Relaxed structures from a DFT study of P on In's site near the interface of HfO2 on In-terminated InP(001)

They can include metastable forms and reference structures, such as a clean host or a free molecule. Learned potentials proposed many of the starting structures, and made any amorphous part.

A periodic cell (H2Hf40In47O91P41, charge -1, net moment 1 μB), relaxed in r2SCAN:
221
Lattice="11.8136 0 0 0 11.8136 0 -0.8021 0.7051 27.9106" pbc="T T T"
O 1.32 1.635 0.216
In 9.151 5.608 0.171
In 11.687 8.837 0.248
In 5.291 9.323 0.281
H 9.686 10.522 0.37
In 8.803 0.214 0.626
In 11.583 3.178 0.77
In 2.73 0.162 1.15
P 7.157 4.539 1.481
P 10.037 7.519 1.631
P 4.021 7.592 1.62
P 1.356 4.907 1.661
P 6.955 10.61 1.747
P 4.305 1.964 1.821
P 1.039 10.396 1.976
P 10.038 1.775 2.148
In 5.662 6.117 2.989
In 8.489 9.065 3.105
In 2.669 3.397 3.238
In 11.57 6.15 3.216
In 5.614 0.272 3.315
In 2.666 8.972 3.336
In 8.435 3.287 3.356
In 11.514 0.199 3.469
P 7.057 7.571 4.599
P 1.272 1.773 4.701
P 10.022 4.742 4.712
P 4.226 4.777 4.676
P 9.957 10.474 4.713
P 4.1 10.581 4.722
P 7.056 1.732 4.802
P 1.152 7.586 4.793
In 5.613 9.07 6.145
In 8.574 0.219 6.21
In 2.649 0.254 6.242
In 5.579 3.25 6.223
In 11.518 3.22 6.154
In 2.709 6.162 6.225
In 8.545 6.195 6.203
In 11.487 9.097 6.245
P 10.073 1.718 7.629
P 1.172 4.699 7.629
P 7.104 10.525 7.623
P 4.115 1.768 7.68
P 7.068 4.709 7.692
P 10.021 7.62 7.692
P 4.129 7.674 7.693
P 1.152 10.603 7.684
In 5.641 0.234 9.039
In 8.584 3.19 9.101
In 2.617 3.256 9.143
In -0.197 6.247 9.179
In 5.578 6.184 9.187
In 2.538 9.049 9.221
In 8.65 9.179 9.193
In 11.444 12.015 9.216
P 10.079 4.68 10.547
P 4.144 10.624 10.5
P 7.108 1.672 10.554
P 1.16 1.782 10.611
P 7.117 7.653 10.618
P 4.01 4.771 10.665
P 10.211 10.414 10.726
P 0.958 7.822 10.767
In 5.578 3.201 11.894
In 8.643 11.911 11.931
In 2.775 0.368 11.981
In 8.576 6.089 12.018
In 5.565 9.146 11.996
In -0.278 3.289 12.113
In 2.412 6.308 12.137
P 10.033 1.659 13.432
P 7.052 4.558 13.412
P 1.511 10.655 13.444
P 4.239 1.79 13.548
P 4.078 7.771 13.525
P 10.956 8.939 13.536
P 7.07 10.555 13.531
P 0.923 4.847 13.755
P 9.698 7.219 14.022
In -0.159 11.986 14.608
In 2.793 3.474 14.697
In 5.537 6.104 14.682
In 8.316 2.861 14.811
O 10.553 9.901 14.88
In 5.764 12.154 15.005
In 8.027 8.79 15.051
In 2.987 9.509 15.076
O 3.966 5.075 15.603
In 11.023 5.894 15.792
O 9.491 4.217 15.923
O 6.89 7.153 15.942
O 7.215 1.49 15.953
O 4.567 10.661 16.027
H 2.254 9.009 16.567
O -0.364 7.885 16.705
O -0.317 11.755 16.67
O 2.506 3.06 16.772
Hf 10.737 9.793 16.986
O 8.65 9.061 17.072
O 0.939 5.589 17.158
Hf 3.107 5.073 17.425
O 5.051 1.148 17.663
O 6.97 3.597 17.726
Hf 8.9 4.046 17.802
O 6.83 11.219 17.806
O 9.098 2.007 17.943
O 10.248 5.717 17.938
O 2.973 7.077 17.859
Hf 7.132 7.346 17.908
O -0.004 2.737 17.983
Hf 4.843 10.858 17.964
Hf 7.087 1.492 18.162
Hf 3.354 1.991 18.232
Hf 0.957 7.504 18.229
O 5.828 8.792 18.292
O 0.51 9.506 18.346
O 9.779 11.041 18.306
Hf 10.896 1.022 18.369
O 4.37 3.83 18.362
O 5.448 6.29 18.422
O 2.901 11.753 18.397
Hf 0.065 4.483 18.809
O 7.824 5.571 18.964
Hf 8.114 10.142 19.022
O 2.028 4.816 19.222
O 8.521 7.963 19.347
Hf 4.213 7.651 19.432
Hf 5.961 4.519 19.467
O 3.969 9.755 19.532
O 9.919 4.101 19.606
O 0.433 11.861 19.594
Hf 1.85 10.406 19.664
O 6.29 2.553 19.868
O -0.22 6.824 19.888
O 2.117 8.173 19.942
O 7.73 12.238 19.916
Hf 9.519 6.295 19.998
O 3.057 2.438 20.151
O 10.388 1.457 20.5
O 4.119 5.584 20.534
O 6.794 9.784 20.628
O 9.494 10.096 20.614
O 4.997 12.077 20.67
O 0.299 4.023 20.798
Hf 2.307 4.28 21.178
O 0.531 9.869 21.339
Hf 10.946 11.445 21.256
Hf 6.763 1.366 21.419
O 4.832 7.976 21.383
Hf 4.965 10.192 21.435
Hf 10.228 3.248 21.475
O 6.477 4.962 21.493
O 2.812 11.062 21.478
O 9.294 5.189 21.718
Hf 0.967 7.767 21.721
Hf 3.373 1.23 21.76
O 8.236 2.705 22.059
Hf 8.201 9.874 22.122
O 1.975 2.652 22.324
Hf 5.002 6.11 22.339
O 1.805 5.955 22.368
O 4.997 2.072 22.529
O 8.202 7.95 22.492
O 6.702 11.371 22.615
O 0.427 12.243 22.611
O 9.655 11.213 22.835
O -0.488 7.697 22.943
O 2.279 8.728 22.982
O 3.91 4.509 23.083
O -0.621 3.357 23.245
Hf 7.858 4.594 23.162
Hf 1.622 10.661 23.261
O 4.599 10.163 23.419
O 2.728 0.722 23.751
Hf 0.749 2.043 23.916
O 6.52 6.049 23.851
O 4.026 6.785 24.125
O 6.55 3.253 24.323
O 9.089 5.927 24.297
O 8.045 9.821 24.259
O -0.069 10 24.288
Hf 4.603 2.98 24.405
Hf 2.215 5.651 24.417
Hf 8.05 7.725 24.481
O 8.954 3.425 24.595
Hf 6.241 10.843 24.621
O 10.833 0.896 24.746
O 2.167 3.571 24.681
O 0.173 5.883 24.808
O 5.995 8.466 24.773
Hf 3.718 8.784 24.801
Hf 9.878 10.787 24.808
O 5.229 0.875 24.935
Hf -0.119 8.024 24.918
O 2.439 10.348 25.127
Hf 10.419 4.653 25.192
O 1.956 7.584 25.285
O 7.944 11.993 25.289
O 9.792 8.547 25.392
Hf 7.8 2.119 25.598
Hf 5.496 6.532 25.711
Hf 3.397 12.069 25.773
O 1.425 1.202 25.913
O -0.082 3.209 25.853
O 4.964 4.603 25.943
O 4.816 10.407 26.106
O 3.716 2.367 26.368
O 7.355 6.856 26.373
Hf -0.625 1.191 26.647
O 4.17 7.734 26.639
Hf 1.852 3.252 26.672
O 2.224 5.213 26.677
O 10.667 11.058 26.737
O 9.385 1.988 26.945
O 9.817 5.056 27.132
O 0.207 8.213 27.064
O 6.739 2.268 27.292
In 1.999 7.159 27.522
O 3.136 11.616 27.748
In 5.129 3.486 27.808

A periodic cell (H2Hf40In47O91P41), relaxed in r2SCAN:
221
Lattice="11.8136 0 0 0 11.8136 0 -0.8021 0.7051 27.9106" pbc="T T T"
H 9.435 10.479 0.043
O 1.335 1.609 0.22
In 9.129 5.595 0.176
In 11.657 8.808 0.224
In 5.249 9.221 0.213
In 8.672 0.13 0.611
In 11.471 3.062 0.708
In 2.718 0.116 1.134
P 7.136 4.497 1.506
P 1.255 4.796 1.649
P 3.97 7.536 1.64
P 10.009 7.49 1.652
P 6.871 10.506 1.777
P 4.288 1.906 1.861
P 1.01 10.351 1.974
P 9.959 1.649 2.14
In 5.588 6.035 2.998
In 8.41 8.975 3.126
In 2.582 3.311 3.225
In 11.503 6.042 3.215
In 5.551 0.184 3.341
In 2.592 8.899 3.339
In 8.383 3.179 3.357
In 11.454 0.109 3.47
P 6.966 7.487 4.639
P 1.192 1.688 4.727
P 9.954 4.63 4.748
P 4.14 4.69 4.69
P 9.889 10.387 4.728
P 6.999 1.645 4.837
P 1.075 7.498 4.798
P 4.023 10.496 4.759
In 11.431 3.089 6.197
In 5.498 3.162 6.227
In 2.615 6.068 6.223
In 8.44 6.072 6.206
In 5.503 8.974 6.186
In 11.398 8.99 6.233
In 8.503 11.924 6.225
In 2.585 0.188 6.253
P 9.996 1.56 7.716
P 4.043 1.692 7.718
P 1.11 4.58 7.656
P 6.969 4.608 7.733
P 9.926 7.521 7.689
P 1.059 10.517 7.686
P 7 10.451 7.656
P 3.99 7.577 7.754
In 8.479 3.063 9.127
In 11.427 6.038 9.128
In 5.549 11.974 9.093
In 2.555 3.163 9.2
In 5.455 6.076 9.221
In 8.45 8.98 9.164
In 2.493 9.094 9.236
In 11.499 11.957 9.281
P 7.04 1.562 10.618
P 9.964 4.539 10.571
P 4.057 10.578 10.591
P 1.138 1.692 10.713
P 3.89 4.714 10.748
P 6.978 7.528 10.653
P 10.043 10.292 10.733
P 0.872 7.628 10.753
P 10.624 8.217 11.484
In 5.483 3.112 11.967
In 5.494 9.07 12.036
In -0.342 3.222 12.139
In 8.491 5.991 12.052
In 8.524 11.864 12.138
In 2.635 12.018 12.165
In 2.394 6.242 12.37
P 6.971 4.505 13.45
P 1.279 10.353 13.393
P 10.011 1.623 13.475
P 10.021 7.412 13.512
P 4.149 1.693 13.616
P 4.054 7.751 13.636
P 6.966 10.473 13.584
P 0.867 4.749 13.826
In -0.345 11.751 14.617
In 8.338 2.903 14.842
In 2.8 3.45 14.785
In 5.62 6.151 14.784
In 8.415 8.915 14.957
In 2.895 9.537 15.118
In 5.763 12.152 15.085
O 10.15 10.188 15.168
O 3.99 5.077 15.595
O 9.515 4.369 15.842
In 11.117 5.996 15.769
O 7.15 7.185 15.834
O 7.248 1.501 15.931
O 4.507 10.668 16.039
H 2.243 9.014 16.633
O -0.342 7.938 16.674
O -0.177 11.8 16.722
O 2.538 3.098 16.836
Hf 10.72 9.857 17.033
O 1.027 5.661 17.145
O 8.642 9.033 17.136
Hf 3.202 5.136 17.459
O 5.103 1.175 17.613
O 7.05 3.637 17.683
Hf 8.984 4.099 17.757
Hf 7.24 7.411 17.836
O 6.858 11.253 17.784
O 9.15 2.054 17.879
O -0.035 2.838 17.933
O 10.322 5.766 17.89
O 3.044 7.136 17.86
Hf 4.875 10.881 17.965
Hf 7.147 1.533 18.145
Hf 1.025 7.57 18.212
Hf 10.964 1.071 18.335
Hf 3.432 2.03 18.256
O 5.5 6.312 18.318
O 5.879 8.812 18.27
O 9.774 11.131 18.31
O 4.454 3.856 18.358
O 0.574 9.545 18.357
O 2.959 11.8 18.421
Hf 0.122 4.557 18.792
O 7.894 5.621 18.903
Hf 8.129 10.179 19.023
O 2.093 4.845 19.216
Hf 6.041 4.581 19.43
Hf 4.299 7.681 19.417
O 8.539 7.989 19.385
O 4.02 9.787 19.53
O 9.963 4.173 19.589
O 0.476 11.911 19.597
Hf 1.892 10.449 19.663
O 6.347 2.607 19.837
O -0.169 6.862 19.866
O 2.175 8.205 19.941
O 7.757 12.284 19.898
Hf 9.564 6.34 19.993
O 3.12 2.49 20.168
O 10.422 1.509 20.49
O 4.199 5.652 20.49
O 6.821 9.83 20.622
O 9.519 10.138 20.607
O 5.03 12.129 20.658
O 0.347 4.064 20.781
Hf 2.351 4.309 21.172
Hf 10.972 11.492 21.235
O 0.567 9.91 21.338
Hf 6.798 1.421 21.4
O 4.878 8.022 21.389
Hf 4.995 10.237 21.427
Hf 10.271 3.299 21.455
O 6.531 5.021 21.473
O 2.854 11.102 21.482
O 9.337 5.244 21.715
Hf 1.015 7.806 21.701
Hf 3.415 1.268 21.768
O 8.269 2.762 22.038
Hf 8.227 9.916 22.121
O 2.006 2.686 22.321
Hf 5.043 6.15 22.326
O 1.849 5.994 22.356
O 5.042 2.114 22.532
O 8.221 7.997 22.507
O 6.736 11.425 22.601
O 0.447 12.28 22.605
O 9.692 11.232 22.831
O -0.449 7.729 22.923
O 2.32 8.766 22.975
O 3.946 4.54 23.056
Hf 7.894 4.638 23.147
O -0.58 3.396 23.231
Hf 1.641 10.699 23.25
O 4.639 10.214 23.413
O 2.746 0.753 23.75
Hf 0.778 2.077 23.904
O 6.54 6.073 23.854
O 4.044 6.808 24.13
O 6.593 3.293 24.347
O 9.11 5.972 24.306
O 8.049 9.871 24.272
O -0.044 10.035 24.295
Hf 4.646 3.017 24.41
Hf 2.237 5.678 24.399
Hf 8.056 7.767 24.486
O 9.005 3.459 24.559
Hf 6.262 10.924 24.607
O 10.852 0.924 24.742
O 2.208 3.602 24.688
O 0.2 5.911 24.796
O 6.002 8.476 24.76
Hf 3.751 8.822 24.764
Hf 9.895 10.818 24.801
O 5.225 0.928 24.927
Hf -0.101 8.054 24.891
O 2.469 10.376 25.114
Hf 10.443 4.693 25.185
O 7.977 12.084 25.238
O 1.976 7.615 25.28
O 9.812 8.59 25.382
Hf 7.873 2.187 25.62
Hf 5.504 6.566 25.711
Hf 3.409 12.097 25.772
O 1.444 1.231 25.905
O -0.058 3.249 25.86
O 4.983 4.632 25.954
O 4.852 10.455 26.088
O 3.728 2.392 26.404
O 7.353 6.891 26.388
Hf -0.595 1.199 26.635
Hf 1.857 3.282 26.679
O 2.245 5.239 26.691
O 4.195 7.815 26.655
O 10.663 11.081 26.759
O 9.455 2.078 26.973
O 9.781 5.057 27.121
O 0.193 8.198 27.058
O 6.749 2.267 27.299
In 1.996 7.176 27.495
O 3.12 11.567 27.735
In 5.121 3.475 27.809

A periodic cell (H2Hf40In47O91P41), relaxed in r2SCAN:
221
Lattice="11.8136 0 0 0 11.8136 0 -0.8021 0.7051 27.9106" pbc="T T T"
O 1.319 1.633 0.214
In 9.145 5.61 0.175
In 11.677 8.829 0.24
H 9.569 10.496 0.208
In 5.286 9.294 0.268
In 8.757 0.184 0.612
In 11.551 3.146 0.767
In 2.72 0.143 1.143
P 7.146 4.531 1.478
P 10.023 7.522 1.632
P 4.004 7.576 1.622
P 1.328 4.881 1.655
P 4.289 1.951 1.816
P 6.929 10.584 1.763
P 1.017 10.386 1.976
P 10.007 1.731 2.139
In 5.635 6.091 2.991
In 8.461 9.042 3.118
In 2.642 3.372 3.229
In 11.549 6.133 3.205
In 5.581 0.252 3.313
In 8.413 3.255 3.344
In 2.632 8.946 3.329
In 11.488 0.177 3.478
P 7.025 7.545 4.608
P 1.243 1.758 4.71
P 4.196 4.747 4.679
P 9.994 4.726 4.693
P 9.928 10.453 4.727
P 4.063 10.557 4.713
P 7.02 1.717 4.798
P 1.13 7.554 4.798
In 11.489 3.222 6.141
In 5.558 9.04 6.134
In 2.623 0.227 6.233
In 8.524 0.198 6.2
In 5.547 3.224 6.228
In 2.679 6.12 6.228
In 8.514 6.159 6.196
In 11.461 9.065 6.239
P 10.014 1.732 7.597
P 7.024 10.517 7.609
P 4.082 1.739 7.692
P 1.143 4.669 7.659
P 7.035 4.684 7.704
P 4.1 7.628 7.705
P 9.99 7.587 7.686
P 1.135 10.569 7.677
In 8.537 3.166 9.115
In 8.577 9.156 9.124
In 5.588 12.026 9.069
In 11.393 12.022 9.117
In 2.585 3.207 9.164
In 5.551 6.145 9.209
In -0.234 6.231 9.188
In 2.5 8.993 9.21
P 4.107 10.542 10.523
P 7.068 1.643 10.589
P 1.098 1.715 10.615
P 10.06 4.65 10.55
P 7.098 7.635 10.624
P 10.148 10.432 10.588
P 3.98 4.724 10.692
P 0.931 7.795 10.803
In 5.505 3.126 11.945
In 8.629 11.87 11.917
In 2.596 11.974 11.948
In 8.63 6.132 12.014
In 5.57 9.117 12.032
In -0.28 3.283 12.109
In 2.394 6.257 12.149
P 10.009 1.675 13.422
P 7.045 4.57 13.388
P 10.853 9.428 13.481
P 4.104 1.616 13.556
P 4.074 7.728 13.555
P 1.28 10.431 13.585
P 7.096 10.507 13.557
P 0.935 4.794 13.781
P 10.023 7.359 13.879
In 2.808 3.428 14.724
In 5.571 6.089 14.726
In -0.206 12.126 14.731
In 8.307 2.905 14.815
In 8.162 8.749 15.036
O 10.48 10.072 14.956
In 5.776 12.119 15.02
In 3.008 9.37 15.168
O 3.99 5.034 15.6
In 11.064 5.931 15.801
O 7.205 1.514 15.922
O 9.496 4.287 15.89
O 7.018 7.134 15.906
O 4.531 10.636 16.026
O -0.307 7.939 16.683
H 2.253 9.051 16.694
O -0.218 11.788 16.748
O 2.51 3.054 16.797
O 8.706 9.057 17.073
Hf 10.774 9.835 17.055
O 0.97 5.617 17.158
Hf 3.131 5.075 17.433
O 5.067 1.15 17.637
O 7.001 3.625 17.704
Hf 8.932 4.075 17.788
O 6.847 11.236 17.767
O 9.111 2.033 17.916
O 10.274 5.748 17.913
O 3.013 7.079 17.856
Hf 7.19 7.364 17.898
O -0.031 2.786 17.961
Hf 4.86 10.864 17.964
Hf 7.101 1.516 18.143
Hf 3.386 1.998 18.249
Hf 0.995 7.524 18.231
O 5.878 8.81 18.272
O 9.779 11.094 18.298
Hf 10.908 1.073 18.424
O 4.401 3.839 18.358
O 5.493 6.308 18.393
O 0.5 9.516 18.406
O 2.926 11.762 18.406
Hf 0.085 4.52 18.815
O 7.859 5.59 18.962
Hf 8.113 10.174 19.021
O 2.056 4.818 19.221
Hf 4.254 7.654 19.433
O 8.543 7.981 19.352
Hf 5.988 4.544 19.463
O 4.001 9.76 19.526
O 9.94 4.137 19.602
O 0.463 11.884 19.613
Hf 1.881 10.424 19.683
O 6.312 2.572 19.847
O -0.191 6.819 19.873
O 2.149 8.183 19.937
O 7.733 12.252 19.887
Hf 9.539 6.315 20.014
O 3.088 2.454 20.161
O 10.401 1.472 20.504
O 4.157 5.615 20.51
O 6.813 9.798 20.618
O 9.507 10.126 20.599
O 5.011 12.091 20.656
O 0.321 4.032 20.795
Hf 2.329 4.285 21.185
O 0.553 9.879 21.347
Hf 10.972 11.45 21.267
Hf 6.774 1.384 21.408
O 4.857 7.993 21.384
Hf 4.988 10.208 21.437
Hf 10.244 3.274 21.481
O 6.498 4.977 21.487
O 2.837 11.069 21.482
O 9.317 5.206 21.724
Hf 1.001 7.776 21.726
Hf 3.393 1.24 21.77
O 8.25 2.72 22.044
Hf 8.22 9.885 22.118
O 1.991 2.658 22.324
Hf 5.019 6.12 22.34
O 1.829 5.963 22.366
O 5.024 2.079 22.524
O 8.225 7.962 22.486
O 6.717 11.383 22.597
O 0.448 12.252 22.616
O 9.677 11.211 22.835
O -0.463 7.704 22.934
O 2.305 8.738 22.983
O 3.929 4.51 23.058
O -0.599 3.364 23.236
Hf 7.871 4.604 23.167
Hf 1.639 10.67 23.272
O 4.619 10.181 23.418
O 2.745 0.731 23.755
O 6.531 6.057 23.847
Hf 0.766 2.054 23.921
O 4.035 6.785 24.128
O 6.57 3.268 24.325
O 9.099 5.939 24.302
O 8.047 9.834 24.254
O -0.052 10.008 24.293
Hf 4.621 2.991 24.41
Hf 2.224 5.658 24.424
Hf 8.055 7.736 24.478
O 8.978 3.435 24.579
Hf 6.253 10.869 24.616
O 10.849 0.901 24.743
O 2.195 3.578 24.684
O 0.183 5.891 24.807
O 6 8.463 24.763
Hf 3.739 8.791 24.797
Hf 9.886 10.794 24.812
O 5.238 0.893 24.93
Hf -0.11 8.031 24.915
O 2.46 10.354 25.131
Hf 10.427 4.667 25.204
O 1.967 7.594 25.288
O 7.965 12.02 25.261
O 9.8 8.563 25.383
Hf 7.829 2.137 25.6
Hf 5.504 6.54 25.714
O -0.063 3.219 25.843
Hf 3.412 12.078 25.781
O 1.439 1.21 25.917
O 4.971 4.607 25.934
O 4.84 10.422 26.104
O 3.728 2.373 26.377
O 7.363 6.866 26.371
Hf -0.616 1.197 26.644
O 4.187 7.755 26.643
Hf 1.861 3.256 26.68
O 2.233 5.22 26.676
O 10.671 11.067 26.743
O 9.408 2.019 26.944
O 9.809 5.057 27.135
O 0.199 8.206 27.061
O 6.743 2.264 27.285
In 1.993 7.159 27.522
O 3.138 11.601 27.748
In 5.132 3.482 27.806

A periodic cell (H2Hf40In47O91P41, charge +1, net moment 1 μB), relaxed in r2SCAN:
221
Lattice="11.8136 0 0 0 11.8136 0 -0.8021 0.7051 27.9106" pbc="T T T"
H 9.439 10.473 0.057
O 1.333 1.611 0.217
In 9.125 5.595 0.174
In 11.657 8.81 0.228
In 5.251 9.223 0.212
In 8.677 0.132 0.605
In 11.474 3.063 0.71
In 2.717 0.118 1.131
P 7.131 4.497 1.507
P 3.968 7.539 1.639
P 1.255 4.798 1.653
P 10.006 7.49 1.653
P 6.871 10.511 1.776
P 4.285 1.908 1.865
P 1.009 10.359 1.982
P 9.958 1.653 2.14
In 5.583 6.038 2.994
In 8.408 8.977 3.119
In 2.579 3.312 3.226
In 11.499 6.042 3.212
In 5.549 0.186 3.338
In 2.596 8.905 3.336
In 8.379 3.179 3.353
In 11.454 0.122 3.472
P 6.958 7.495 4.641
P 1.184 1.704 4.746
P 4.133 4.697 4.694
P 9.884 10.394 4.724
P 6.994 1.647 4.84
P 9.95 4.63 4.751
P 1.073 7.503 4.792
P 4.026 10.499 4.77
In 2.58 0.193 6.25
In 11.429 3.113 6.217
In 5.49 3.165 6.219
In 2.609 6.08 6.218
In 8.423 6.067 6.191
In 5.511 8.983 6.196
In 11.401 9.001 6.213
In 8.502 11.93 6.218
P 9.986 1.565 7.723
P 4.034 1.7 7.718
P 1.091 4.632 7.689
P 6.958 4.61 7.736
P 9.916 7.53 7.666
P 1.052 10.515 7.688
P 7.018 10.457 7.68
P 3.983 7.581 7.761
In 8.461 3.063 9.122
In 11.375 6.08 9.146
In 5.546 11.987 9.083
In 2.54 3.176 9.183
In 5.441 6.072 9.216
In 8.454 8.95 9.162
In 2.478 9.086 9.229
In 11.47 11.937 9.268
P 7.029 1.563 10.624
P 9.954 4.545 10.568
P 6.964 7.536 10.646
P 4.061 10.564 10.573
P 1.102 1.704 10.683
P 3.878 4.707 10.749
P 0.828 7.678 10.802
P 10.055 10.243 10.763
In 5.491 3.128 11.983
In 8.52 6.045 12.011
In 5.51 9.094 12.046
In -0.342 3.24 12.137
In 8.507 11.842 12.128
In 2.666 12.072 12.067
P 11.286 8.894 12.162
In 2.373 6.222 12.35
P 9.972 1.65 13.438
P 6.998 4.558 13.429
P 10.058 7.474 13.455
P 1.329 10.515 13.5
P 4.139 1.688 13.627
P 4.053 7.731 13.597
P 6.961 10.481 13.612
P 0.857 4.75 13.834
In 11.381 11.841 14.672
In 8.316 2.932 14.839
In 2.793 3.453 14.797
In 5.619 6.151 14.797
In 8.426 8.91 14.957
In 2.957 9.437 15.143
In 5.745 12.152 15.13
O 10.183 10.181 15.151
O 3.987 5.079 15.592
O 9.515 4.378 15.835
In 11.123 5.977 15.786
O 7.152 7.193 15.823
O 7.252 1.51 15.916
O 4.497 10.632 16.054
H 2.142 8.994 16.586
O -0.35 7.922 16.663
O -0.166 11.806 16.734
O 2.536 3.1 16.842
Hf 10.732 9.849 17.034
O 1.035 5.654 17.143
O 8.656 9.025 17.121
Hf 3.213 5.14 17.471
O 5.101 1.167 17.574
O 7.054 3.638 17.671
Hf 8.987 4.097 17.759
O 3.044 7.147 17.848
Hf 7.243 7.408 17.834
O 6.858 11.252 17.769
O 9.147 2.052 17.875
O -0.043 2.834 17.929
O 10.329 5.757 17.886
Hf 4.878 10.875 17.985
Hf 7.147 1.534 18.14
Hf 1.021 7.553 18.22
Hf 3.437 2.024 18.253
O 5.497 6.305 18.298
O 5.887 8.81 18.272
O 0.582 9.532 18.342
O 9.776 11.124 18.295
Hf 10.956 1.074 18.359
O 4.458 3.848 18.355
O 2.965 11.794 18.426
Hf 0.124 4.55 18.797
O 7.895 5.62 18.902
Hf 8.13 10.18 19.02
O 2.096 4.859 19.22
Hf 6.042 4.582 19.431
Hf 4.3 7.672 19.42
O 8.541 7.988 19.375
O 4.017 9.775 19.53
O 9.962 4.173 19.589
O 0.476 11.898 19.595
Hf 1.893 10.439 19.669
O 6.347 2.603 19.824
O -0.175 6.852 19.866
O 2.172 8.192 19.939
O 7.757 12.28 19.884
Hf 9.56 6.336 20.003
O 3.119 2.488 20.161
O 10.423 1.5 20.486
O 4.212 5.657 20.475
O 6.823 9.828 20.615
O 9.518 10.139 20.599
O 5.029 12.119 20.632
O 0.351 4.05 20.777
Hf 2.354 4.303 21.178
Hf 10.975 11.482 21.242
O 0.568 9.902 21.334
Hf 6.796 1.415 21.394
O 4.879 8.021 21.389
Hf 4.998 10.232 21.429
Hf 10.269 3.293 21.458
O 6.533 5.014 21.469
O 2.856 11.094 21.48
O 9.339 5.237 21.717
Hf 1.017 7.799 21.708
Hf 3.413 1.261 21.761
O 8.268 2.754 22.03
Hf 8.227 9.91 22.117
O 2.007 2.677 22.317
Hf 5.045 6.146 22.327
O 1.847 5.986 22.355
O 5.044 2.1 22.521
O 8.223 7.99 22.5
O 6.732 11.42 22.591
O 0.451 12.274 22.605
O 9.692 11.224 22.829
O -0.449 7.725 22.925
O 3.948 4.53 23.035
O 2.323 8.761 22.974
Hf 7.891 4.63 23.15
O -0.579 3.387 23.225
Hf 1.644 10.694 23.256
O 4.639 10.212 23.413
O 2.749 0.749 23.747
Hf 0.778 2.072 23.904
O 6.538 6.067 23.85
O 4.04 6.797 24.129
O 6.592 3.287 24.338
O 9.106 5.966 24.305
O 8.044 9.866 24.265
O -0.043 10.031 24.295
Hf 4.644 3.011 24.404
Hf 2.23 5.676 24.403
Hf 8.052 7.762 24.482
O 9.005 3.454 24.558
Hf 6.261 10.924 24.605
O 10.851 0.918 24.739
O 2.21 3.599 24.683
O 0.196 5.908 24.798
O 5.997 8.466 24.755
Hf 3.752 8.816 24.763
Hf 9.891 10.812 24.803
O 5.226 0.928 24.924
Hf -0.106 8.052 24.895
O 2.472 10.371 25.115
Hf 10.438 4.691 25.19
O 7.977 12.077 25.237
O 1.973 7.613 25.279
O 9.806 8.589 25.38
Hf 7.869 2.181 25.616
Hf 5.501 6.56 25.71
Hf 3.409 12.095 25.772
O 1.444 1.228 25.904
O -0.058 3.244 25.853
O 4.981 4.623 25.946
O 4.856 10.453 26.088
O 3.726 2.389 26.404
O 7.351 6.886 26.385
Hf -0.598 1.197 26.632
Hf 1.856 3.279 26.675
O 2.241 5.237 26.689
O 4.192 7.809 26.655
O 10.661 11.078 26.759
O 9.451 2.072 26.971
O 9.78 5.055 27.125
O 0.19 8.197 27.061
O 6.748 2.265 27.297
In 1.997 7.178 27.491
O 3.121 11.567 27.736
In 5.119 3.472 27.804
